Relaxed structures from a DFT study of Fe on Ga's site at the threading edge (a-type) dislocation in GaN (P63mc)

They can include metastable forms and reference structures, such as a clean host or a free molecule. Learned potentials proposed many of the starting structures, and made any amorphous part.

The defect in the dipole's cell (FeGa339N340, net moment 5 μB), relaxed in r2SCAN:
680
Lattice="27.1054 0 -0.0001 1.511 27.6512 -0.0001 0 0 10.3674" pbc="T T T"
Ga 16.189 1.613 -0.001
Ga 22.859 1.603 -0.001
Ga 12.82 1.769 -0.001
Ga 26.246 1.754 0
Ga 2.554 1.934 -0.001
Ga 9.427 1.946 -0.001
Ga 4.121 4.734 0.001
Ga 7.867 4.752 0.001
Ga 17.974 9.808 0.002
Ga 21.074 9.774 0.002
Ga 14.911 9.945 0.001
Ga 24.165 9.851 0.002
Ga 27.195 10.045 0.001
Ga 11.896 10.132 0.001
Ga 19.519 12.545 0.003
Ga 22.58 12.566 0.003
Ga 16.497 12.695 0.002
Ga 25.588 12.766 0.001
Ga 13.502 12.898 0.001
Ga 1.444 13.058 -0.001
Ga 10.527 13.125 0.001
Ga 4.452 13.266 -0.001
Ga 7.514 13.287 0
Ga 21.038 15.258 0.001
Ga 18.053 15.424 0.001
Ga 24.019 15.467 0.001
Ga 15.081 15.666 0.002
Ga 26.979 15.768 0.001
Ga 12.082 15.865 0.003
Ga 2.894 15.974 0.003
Ga 9.048 16.015 0.004
Ga 5.969 16.057 0.003
Ga 16.735 18.418 0.005
Ga 25.325 18.478 0.005
Ga 13.703 18.607 0.004
Ga 1.268 18.684 0.004
Ga 10.626 18.747 0.004
Ga 4.376 18.796 0.003
Ga 7.507 18.815 -0.001
Ga 18.852 21.112 0.002
Ga 23.207 21.134 0
Ga 15.578 21.287 -0.001
Ga 26.496 21.333 -0.001
Ga 12.342 21.448 0
Ga 2.651 21.489 0
Ga 21.031 23.699 0.005
Ga 17.528 23.897 0.005
Ga 24.543 23.915 0.004
Ga 14.145 24.077 0
Ga 27.946 24.101 0
Ga 4.195 24.244 0
Ga 10.809 24.227 0
Ga 7.506 24.285 -0.001
Ga 19.346 26.493 -0.001
Ga 22.718 26.495 -0.001
Ga 15.941 26.662 0.001
Ga 26.138 26.666 0.002
Ga 2.44 26.842 0
Ga 12.555 26.838 0
N 17.977 9.817 1.947
N 21.077 9.78 1.946
N 24.17 9.859 1.945
N 14.906 9.956 1.948
N 11.878 10.146 1.946
N 27.211 10.054 1.944
N 3.035 10.376 1.925
N 8.943 10.419 1.926
N 5.988 10.651 1.901
N 19.526 12.561 1.938
N 22.573 12.582 1.937
N 16.503 12.707 1.943
N 25.582 12.776 1.94
N 13.509 12.917 1.946
N 1.435 13.068 1.938
N 10.534 13.136 1.94
N 4.437 13.293 1.931
N 7.527 13.315 1.931
N 21.037 15.294 1.921
N 18.048 15.43 1.933
N 24.022 15.472 1.932
N 15.084 15.686 1.945
N 26.973 15.784 1.942
N 12.089 15.881 1.945
N 2.885 15.991 1.941
N 9.06 16.029 1.942
N 5.968 16.067 1.942
N 19.573 18.11 1.911
N 22.487 18.127 1.91
N 16.694 18.442 1.942
N 25.364 18.498 1.94
N 13.686 18.622 1.946
N 1.284 18.696 1.944
N 4.381 18.802 1.946
N 7.511 18.806 1.942
N 10.625 18.758 1.947
N 18.589 21.155 1.931
N 23.464 21.176 1.929
N 26.576 21.342 1.949
N 9.133 21.546 1.947
N 5.878 21.561 1.946
N 19.521 1.532 1.964
N 16.192 1.589 1.965
N 22.857 1.575 1.965
N 12.818 1.747 1.965
N 26.249 1.727 1.964
N 2.559 1.91 1.967
N 9.422 1.925 1.968
N 5.994 2.087 1.974
N 17.881 4.279 1.96
N 21.164 4.265 1.96
N 24.472 4.335 1.961
N 14.586 4.372 1.961
N 0.73 4.495 1.964
N 11.242 4.536 1.964
N 4.168 4.707 1.972
N 7.818 4.726 1.973
N 19.524 7.01 1.954
N 22.733 7.031 1.954
N 16.322 7.075 1.955
N 25.955 7.144 1.955
N 13.12 7.213 1.956
N 2.093 7.36 1.953
N 9.892 7.413 1.954
N 5.212 7.796 1.952
N 6.78 7.807 1.953
N 15.494 21.301 1.95
N 12.322 21.448 1.953
N 2.671 21.484 1.952
N 21.03 23.639 1.981
N 17.514 23.886 1.969
N 24.556 23.9 1.968
N 14.138 24.063 1.961
N 27.953 24.082 1.961
N 4.194 24.228 1.96
N 10.811 24.215 1.961
N 7.507 24.269 1.96
N 19.35 26.462 1.97
N 22.713 26.462 1.97
N 15.941 26.638 1.966
N 26.139 26.637 1.965
N 2.44 26.815 1.964
N 12.556 26.816 1.964
N 5.83 26.968 1.966
N 9.18 26.968 1.966
Ga 19.915 19.935 2.496
Ga 22.141 19.951 2.494
Ga 17.85 0.674 2.591
Ga 21.192 0.673 2.591
Ga 14.472 0.828 2.592
Ga 24.584 0.824 2.592
Ga 0.886 1.001 2.594
Ga 11.085 1.005 2.593
Ga 4.308 1.171 2.591
Ga 7.68 1.173 2.591
Ga 16.217 3.438 2.592
Ga 19.52 3.381 2.592
Ga 22.83 3.423 2.592
Ga 12.881 3.589 2.592
Ga 26.185 3.565 2.592
Ga 2.482 3.751 2.597
Ga 9.499 3.769 2.596
Ga 5.995 3.966 2.597
Ga 17.908 6.123 2.593
Ga 21.135 6.107 2.592
Ga 14.685 6.217 2.592
Ga 24.374 6.176 2.592
Ga 0.529 6.332 2.591
Ga 11.449 6.378 2.591
Ga 3.818 6.531 2.592
Ga 8.174 6.553 2.594
Ga 19.519 8.849 2.595
Ga 16.401 8.917 2.596
Ga 22.65 8.869 2.595
Ga 25.757 8.98 2.596
Ga 13.324 9.058 2.596
Ga 1.7 9.186 2.597
Ga 10.291 9.247 2.597
Ga 4.611 9.553 2.59
Ga 7.378 9.57 2.59
Ga 17.979 11.649 2.595
Ga 21.057 11.608 2.594
Ga 24.131 11.69 2.595
Ga 14.945 11.8 2.595
Ga 27.152 11.896 2.593
Ga 11.947 11.998 2.594
Ga 3.007 12.197 2.593
Ga 8.973 12.241 2.593
Ga 5.988 12.407 2.592
Ga 19.512 14.378 2.592
Ga 22.575 14.398 2.591
Ga 16.5 14.539 2.593
Ga 25.582 14.606 2.591
Ga 13.525 14.766 2.593
Ga 1.437 14.899 2.593
Ga 10.531 14.968 2.594
Ga 4.445 15.097 2.595
Ga 7.507 15.12 2.594
Ga 21.036 17.09 2.576
Ga 18.058 17.248 2.588
Ga 24.014 17.289 2.588
Ga 15.132 17.532 2.593
Ga 26.936 17.619 2.593
Ga 12.117 17.718 2.593
Ga 2.86 17.813 2.594
Ga 5.95 17.89 2.594
Ga 9.055 17.853 2.594
Ga 16.985 20.263 2.588
Ga 25.079 20.313 2.588
Ga 13.863 20.453 2.588
Ga 28.217 20.518 2.588
Ga 4.3 20.629 2.589
Ga 10.698 20.587 2.589
Fe 7.503 20.655 2.588
Ga 19.16 22.913 2.593
Ga 22.905 22.931 2.592
Ga 15.764 23.12 2.586
Ga 26.315 23.157 2.586
Ga 2.56 23.312 2.587
Ga 12.435 23.28 2.587
Ga 5.861 23.388 2.589
Ga 9.146 23.375 2.589
Ga 21.031 25.545 2.588
Ga 17.599 25.72 2.591
Ga 24.471 25.731 2.591
Ga 14.207 25.897 2.591
Ga 27.884 25.912 2.591
Ga 4.165 26.066 2.591
Ga 7.505 26.112 2.59
Ga 10.838 26.055 2.591
N 17.912 6.127 4.546
N 21.128 6.114 4.546
N 14.71 6.217 4.545
N 24.349 6.181 4.545
N 0.448 6.323 4.541
N 11.534 6.364 4.542
N 3.561 6.489 4.522
N 8.437 6.51 4.523
N 19.516 8.843 4.539
N 16.403 8.906 4.539
N 22.644 8.863 4.538
N 13.341 9.042 4.538
N 25.742 8.969 4.536
N 1.662 9.166 4.532
N 10.333 9.223 4.534
N 4.539 9.538 4.502
N 7.454 9.555 4.503
N 17.969 11.632 4.534
N 21.057 11.595 4.533
N 24.14 11.673 4.533
N 14.939 11.783 4.537
N 27.158 11.881 4.534
N 11.943 11.978 4.537
N 3.004 12.192 4.524
N 8.979 12.234 4.525
N 5.989 12.371 4.513
N 19.5 14.349 4.523
N 22.588 14.37 4.523
N 16.494 14.527 4.532
N 25.591 14.596 4.53
N 13.518 14.747 4.538
N 1.444 14.889 4.532
N 10.524 14.957 4.535
N 4.452 15.082 4.529
N 7.5 15.103 4.53
N 21.038 17.014 4.493
N 18.084 17.246 4.517
N 23.991 17.288 4.516
N 15.149 17.518 4.538
N 26.92 17.61 4.535
N 12.121 17.708 4.54
N 2.855 17.806 4.537
N 9.05 17.847 4.539
N 5.948 17.884 4.538
N 20.246 19.858 4.545
N 21.815 19.869 4.543
N 17.135 20.251 4.546
N 24.933 20.304 4.544
N 13.907 20.451 4.548
N 28.175 20.52 4.547
N 4.291 20.634 4.545
N 10.705 20.59 4.546
N 17.846 0.698 4.559
N 21.195 0.698 4.558
N 14.472 0.851 4.556
N 24.584 0.852 4.556
N 0.886 1.029 4.558
N 11.086 1.028 4.558
N 4.312 1.204 4.562
N 7.676 1.204 4.562
N 19.519 3.397 4.553
N 22.828 3.442 4.553
N 16.217 3.454 4.553
N 12.889 3.603 4.553
N 26.177 3.584 4.553
N 2.469 3.765 4.561
N 9.512 3.78 4.561
N 5.995 4.026 4.573
N 7.502 20.655 4.558
N 19.208 22.939 4.565
N 22.858 22.958 4.564
N 15.784 23.13 4.556
N 26.295 23.171 4.555
N 2.553 23.33 4.552
N 12.441 23.293 4.553
N 5.86 23.401 4.551
N 9.146 23.387 4.551
N 21.031 25.579 4.566
N 17.604 25.741 4.559
N 24.466 25.756 4.559
N 14.208 25.919 4.556
N 27.881 25.939 4.556
N 4.168 26.092 4.557
N 7.505 26.133 4.555
N 10.834 26.078 4.557
Ga 4.885 7.713 5.086
Ga 7.111 7.73 5.087
Ga 16.189 1.613 5.183
Ga 19.52 1.554 5.182
Ga 22.859 1.603 5.183
Ga 12.82 1.769 5.183
Ga 26.246 1.754 5.183
Ga 2.554 1.934 5.183
Ga 9.427 1.946 5.183
Ga 5.995 2.12 5.18
Ga 17.882 4.293 5.182
Ga 21.162 4.281 5.182
Ga 14.592 4.386 5.18
Ga 24.465 4.354 5.18
Ga 0.71 4.508 5.178
Ga 11.263 4.545 5.178
Ga 4.121 4.734 5.184
Ga 7.867 4.752 5.185
Ga 19.522 7.014 5.183
Ga 22.72 7.036 5.182
Ga 16.334 7.076 5.182
Ga 25.91 7.146 5.18
Ga 13.167 7.211 5.179
Ga 1.946 7.352 5.18
Ga 10.042 7.401 5.18
Ga 17.974 9.808 5.186
Ga 21.074 9.774 5.186
Ga 14.911 9.945 5.185
Ga 24.165 9.851 5.186
Ga 27.195 10.045 5.185
Ga 11.896 10.132 5.185
Ga 3.012 10.375 5.18
Ga 8.969 10.416 5.18
Ga 5.99 10.575 5.168
Ga 19.519 12.545 5.187
Ga 22.58 12.566 5.187
Ga 16.497 12.695 5.185
Ga 25.588 12.766 5.184
Ga 13.502 12.898 5.185
Ga 1.444 13.058 5.183
Ga 10.527 13.125 5.185
Ga 4.451 13.266 5.184
Ga 7.514 13.287 5.184
Ga 21.038 15.258 5.184
Ga 18.054 15.424 5.185
Ga 24.019 15.467 5.184
Ga 15.081 15.666 5.185
Ga 26.979 15.768 5.185
Ga 12.082 15.865 5.187
Ga 2.894 15.974 5.186
Ga 9.048 16.014 5.187
Ga 5.969 16.055 5.186
Ga 19.648 18.095 5.182
Ga 22.416 18.112 5.182
Ga 16.735 18.418 5.189
Ga 25.326 18.478 5.189
Ga 13.703 18.607 5.188
Ga 1.268 18.684 5.188
Ga 10.625 18.748 5.187
Ga 4.376 18.796 5.186
Ga 7.507 18.813 5.188
Ga 18.852 21.112 5.186
Ga 23.207 21.134 5.184
Ga 15.578 21.287 5.183
Ga 26.496 21.333 5.183
Ga 12.343 21.448 5.183
Ga 2.65 21.489 5.183
Ga 9.122 21.544 5.185
Ga 5.887 21.56 5.185
Ga 21.031 23.699 5.189
Ga 17.528 23.897 5.188
Ga 24.543 23.915 5.188
Ga 14.146 24.077 5.184
Ga 27.945 24.101 5.184
Ga 4.194 24.244 5.183
Ga 10.81 24.228 5.183
Ga 7.506 24.284 5.182
Ga 19.346 26.493 5.183
Ga 22.718 26.495 5.183
Ga 15.941 26.662 5.185
Ga 26.138 26.666 5.185
Ga 2.44 26.842 5.184
Ga 12.555 26.839 5.184
Ga 5.834 26.993 5.183
Ga 9.176 26.991 5.183
N 19.521 1.532 7.147
N 16.192 1.589 7.149
N 22.857 1.575 7.148
N 12.818 1.747 7.148
N 26.249 1.726 7.148
N 17.881 4.279 7.144
N 21.164 4.265 7.143
N 24.472 4.335 7.144
N 14.586 4.372 7.145
N 0.73 4.495 7.147
N 11.242 4.535 7.148
N 19.524 7.01 7.138
N 22.733 7.031 7.138
N 16.322 7.075 7.139
N 25.955 7.144 7.139
N 13.12 7.214 7.14
N 2.093 7.36 7.136
N 9.892 7.413 7.138
N 5.212 7.796 7.136
N 6.78 7.807 7.136
N 17.977 9.817 7.131
N 21.077 9.78 7.13
N 24.17 9.859 7.129
N 14.906 9.956 7.132
N 11.878 10.146 7.13
N 27.211 10.054 7.127
N 3.035 10.376 7.109
N 8.943 10.419 7.109
N 5.988 10.651 7.085
N 19.526 12.561 7.122
N 22.573 12.582 7.121
N 16.503 12.707 7.126
N 25.582 12.776 7.124
N 13.509 12.918 7.13
N 1.436 13.068 7.122
N 10.533 13.137 7.124
N 4.438 13.294 7.115
N 7.527 13.315 7.115
N 21.037 15.294 7.105
N 18.047 15.43 7.117
N 24.022 15.472 7.116
N 15.084 15.687 7.129
N 26.973 15.784 7.125
N 12.088 15.882 7.128
N 2.886 15.991 7.124
N 9.058 16.032 7.126
N 5.969 16.069 7.125
N 19.573 18.11 7.095
N 22.487 18.127 7.094
N 16.693 18.442 7.126
N 25.364 18.498 7.124
N 13.686 18.623 7.13
N 1.284 18.696 7.128
N 4.382 18.802 7.129
N 7.51 18.82 7.133
N 10.624 18.758 7.13
N 18.589 21.155 7.115
N 23.464 21.176 7.113
N 15.493 21.301 7.134
N 26.578 21.342 7.133
N 12.318 21.448 7.136
N 2.676 21.484 7.136
N 9.116 21.539 7.139
N 5.896 21.553 7.139
N 14.138 24.063 7.145
N 27.954 24.081 7.145
N 4.197 24.224 7.143
N 10.809 24.212 7.144
N 7.507 24.269 7.143
N 15.941 26.638 7.15
N 26.139 26.637 7.149
N 2.441 26.814 7.148
N 12.555 26.815 7.148
N 5.83 26.967 7.15
N 9.18 26.968 7.15
N 2.559 1.909 7.151
N 9.422 1.925 7.151
N 5.995 2.087 7.157
N 4.168 4.707 7.156
N 7.818 4.726 7.157
N 21.031 23.639 7.165
N 17.514 23.886 7.153
N 24.556 23.9 7.152
N 19.35 26.462 7.154
N 22.713 26.462 7.154
Ga 19.915 19.935 7.68
Ga 22.141 19.951 7.677
Ga 17.85 0.674 7.775
Ga 21.192 0.673 7.775
Ga 14.472 0.827 7.776
Ga 24.584 0.824 7.776
Ga 0.887 1 7.777
Ga 11.085 1.004 7.777
Ga 4.307 1.171 7.775
Ga 7.68 1.172 7.774
Ga 16.217 3.438 7.775
Ga 19.52 3.381 7.775
Ga 22.83 3.423 7.775
Ga 12.881 3.589 7.776
Ga 26.185 3.565 7.776
Ga 2.482 3.75 7.78
Ga 9.499 3.769 7.78
Ga 5.995 3.966 7.781
Ga 17.908 6.123 7.776
Ga 21.135 6.107 7.776
Ga 14.685 6.217 7.776
Ga 24.374 6.176 7.776
Ga 0.529 6.332 7.775
Ga 11.449 6.378 7.775
Ga 3.818 6.531 7.776
Ga 8.174 6.553 7.778
Ga 19.519 8.849 7.779
Ga 16.401 8.917 7.779
Ga 22.65 8.869 7.779
Ga 25.757 8.98 7.78
Ga 13.324 9.058 7.78
Ga 1.7 9.186 7.781
Ga 10.291 9.247 7.781
Ga 4.611 9.553 7.774
Ga 7.378 9.57 7.774
Ga 17.979 11.649 7.779
Ga 21.057 11.608 7.778
Ga 24.132 11.69 7.778
Ga 14.945 11.8 7.779
Ga 27.152 11.896 7.777
Ga 11.947 11.998 7.777
Ga 3.007 12.197 7.776
Ga 8.973 12.241 7.777
Ga 5.988 12.407 7.776
Ga 19.512 14.378 7.776
Ga 22.575 14.398 7.775
Ga 16.499 14.539 7.776
Ga 25.582 14.607 7.775
Ga 13.525 14.766 7.777
Ga 1.438 14.899 7.776
Ga 10.53 14.969 7.777
Ga 4.446 15.098 7.778
Ga 7.507 15.12 7.779
Ga 21.036 17.09 7.76
Ga 18.058 17.249 7.772
Ga 24.014 17.289 7.771
Ga 15.131 17.533 7.777
Ga 26.937 17.619 7.777
Ga 12.116 17.719 7.777
Ga 2.86 17.814 7.778
Ga 5.951 17.89 7.777
Ga 9.054 17.856 7.777
Ga 16.984 20.264 7.772
Ga 25.08 20.313 7.771
Ga 13.86 20.454 7.771
Ga 28.22 20.519 7.771
Ga 4.304 20.629 7.772
Ga 10.694 20.588 7.772
Ga 7.504 20.651 7.77
Ga 19.16 22.913 7.777
Ga 22.905 22.931 7.776
Ga 15.764 23.12 7.769
Ga 26.315 23.157 7.77
Ga 2.56 23.312 7.772
Ga 12.434 23.28 7.772
Ga 5.863 23.386 7.772
Ga 9.145 23.374 7.772
Ga 21.031 25.545 7.772
Ga 17.599 25.72 7.775
Ga 24.471 25.731 7.775
Ga 14.206 25.897 7.775
Ga 27.884 25.912 7.775
Ga 4.166 26.063 7.774
Ga 7.506 26.112 7.774
Ga 10.838 26.053 7.774
N 17.846 0.698 9.742
N 21.195 0.698 9.742
N 14.472 0.851 9.74
N 24.584 0.852 9.74
N 0.886 1.029 9.741
N 11.086 1.028 9.741
N 4.312 1.204 9.745
N 7.676 1.204 9.746
N 19.519 3.397 9.736
N 22.828 3.442 9.736
N 16.217 3.454 9.737
N 12.889 3.603 9.737
N 26.177 3.584 9.737
N 2.469 3.765 9.744
N 9.512 3.78 9.745
N 17.912 6.127 9.73
N 21.128 6.114 9.729
N 14.71 6.217 9.729
N 24.349 6.181 9.728
N 0.448 6.323 9.725
N 11.534 6.364 9.726
N 3.561 6.489 9.705
N 8.437 6.51 9.706
N 19.516 8.843 9.723
N 16.403 8.906 9.723
N 22.644 8.863 9.722
N 13.341 9.042 9.722
N 25.742 8.969 9.72
N 1.662 9.166 9.716
N 10.333 9.223 9.718
N 4.539 9.538 9.686
N 7.454 9.555 9.687
N 17.969 11.632 9.718
N 21.057 11.595 9.717
N 24.14 11.673 9.716
N 14.939 11.783 9.72
N 27.158 11.881 9.717
N 11.943 11.978 9.721
N 3.004 12.192 9.708
N 8.979 12.235 9.709
N 5.989 12.371 9.697
N 19.5 14.349 9.707
N 22.588 14.37 9.706
N 16.494 14.527 9.715
N 25.59 14.596 9.713
N 13.518 14.747 9.721
N 1.444 14.889 9.715
N 10.523 14.958 9.718
N 4.453 15.082 9.713
N 7.5 15.104 9.714
N 21.038 17.014 9.677
N 18.084 17.245 9.701
N 23.991 17.288 9.7
N 15.149 17.518 9.722
N 26.92 17.61 9.719
N 12.121 17.708 9.724
N 2.855 17.806 9.721
N 9.051 17.848 9.722
N 5.947 17.885 9.721
N 20.246 19.858 9.729
N 21.814 19.869 9.727
N 17.135 20.251 9.729
N 24.933 20.304 9.728
N 13.907 20.451 9.732
N 28.175 20.521 9.73
N 4.29 20.633 9.728
N 10.706 20.588 9.729
N 7.502 20.656 9.727
N 19.208 22.939 9.749
N 22.858 22.958 9.747
N 15.784 23.13 9.74
N 26.295 23.171 9.739
N 2.553 23.33 9.736
N 12.44 23.293 9.737
N 5.861 23.403 9.733
N 9.145 23.388 9.734
N 21.031 25.579 9.749
N 17.604 25.741 9.743
N 24.466 25.756 9.742
N 14.208 25.919 9.74
N 27.881 25.939 9.739
N 4.168 26.091 9.74
N 7.505 26.134 9.739
N 10.834 26.077 9.74
N 5.995 4.026 9.757
Ga 4.885 7.713 10.269
Ga 7.111 7.73 10.271
Ga 19.52 1.554 10.366
Ga 5.995 2.12 10.364
Ga 17.882 4.293 10.365
Ga 21.162 4.281 10.365
Ga 14.592 4.386 10.364
Ga 24.465 4.354 10.364
Ga 0.71 4.508 10.362
Ga 11.263 4.545 10.361
Ga 19.522 7.014 10.366
Ga 22.72 7.036 10.366
Ga 16.334 7.076 10.365
Ga 25.91 7.146 10.364
Ga 13.167 7.211 10.363
Ga 1.946 7.352 10.364
Ga 10.042 7.401 10.364
Ga 3.013 10.375 10.363
Ga 8.969 10.416 10.364
Ga 5.99 10.575 10.352
Ga 19.648 18.095 10.366
Ga 22.416 18.112 10.366
Ga 9.121 21.543 10.364
Ga 5.888 21.56 10.363
Ga 5.834 26.993 10.366
Ga 9.176 26.992 10.366
